Relaxed structures: Pm-3m TiRu(100) on Fm-3m TaN(100)

1 cell of TiRu(100) on 1 of TaN(100), with [001] along [011]; the film is strained by +1.3% and +1.3% in the plane and −0.2% along its normal. The learned potential PET-MAD placed the film on the substrate, for up to three pairs of terminations. DFT then relaxed up to 6 Å on each side of the interface, with the rest of the substrate held and the rest of the film rigid, and the same atoms of each slab alone.

The strained slab of Pm-3m TiRu(100) alone (4 Ru and 4 Ti atoms), relaxed in r2SCAN+rVV10:
8
Lattice="3.1032 0 0 0 3.1032 0 0 0 24" pbc="T T F"
Ti 1.403 1.559 6.836
Ru 2.952 0.002 8.191
Ti 1.399 1.557 9.81
Ru 2.95 0.005 11.268
Ti 1.397 1.558 12.854
Ru 2.95 0.007 14.305
Ti 1.398 1.557 15.955
Ru 2.952 0.007 17.164

The interface (6 N, 4 Ru, 6 Ta and 4 Ti atoms), relaxed in r2SCAN+rVV10:
20
Lattice="3.1032 0 0 0 3.1032 0 0 0 38.4" pbc="T T F"
N 2.826 3.003 7.336
Ta 1.272 1.448 7.697
Ta 2.865 3.025 9.622
N 1.314 1.476 9.873
N 2.802 3.011 11.877
Ta 1.259 1.462 12.088
N 1.302 1.76 14.143
Ta 2.85 0.185 14.17
Ta 1.306 1.415 16.209
N 2.857 2.988 16.494
N 1.301 1.483 18.42
Ta 2.852 3.035 18.707
Ru 1.3 1.477 20.518
Ti 2.851 3.03 22.034
Ru 1.298 1.481 23.519
Ti 2.849 3.034 25.064
Ru 1.298 1.482 26.561
Ti 2.85 3.036 28.055
Ru 1.298 1.479 29.649
Ti 2.852 3.037 31.017

The strained slab of Pm-3m TiRu(100) alone (4 Ru and 4 Ti atoms), relaxed in r2SCAN+rVV10:
8
Lattice="3.1032 0 0 0 3.1032 0 0 0 24" pbc="T T F"
Ru 1.287 1.492 6.838
Ti 2.838 3.043 8.1
Ru 1.287 1.491 9.71
Ti 2.838 3.043 11.166
Ru 1.287 1.491 12.71
Ti 2.839 3.044 14.204
Ru 1.287 1.488 15.798
Ti 2.841 3.046 17.166
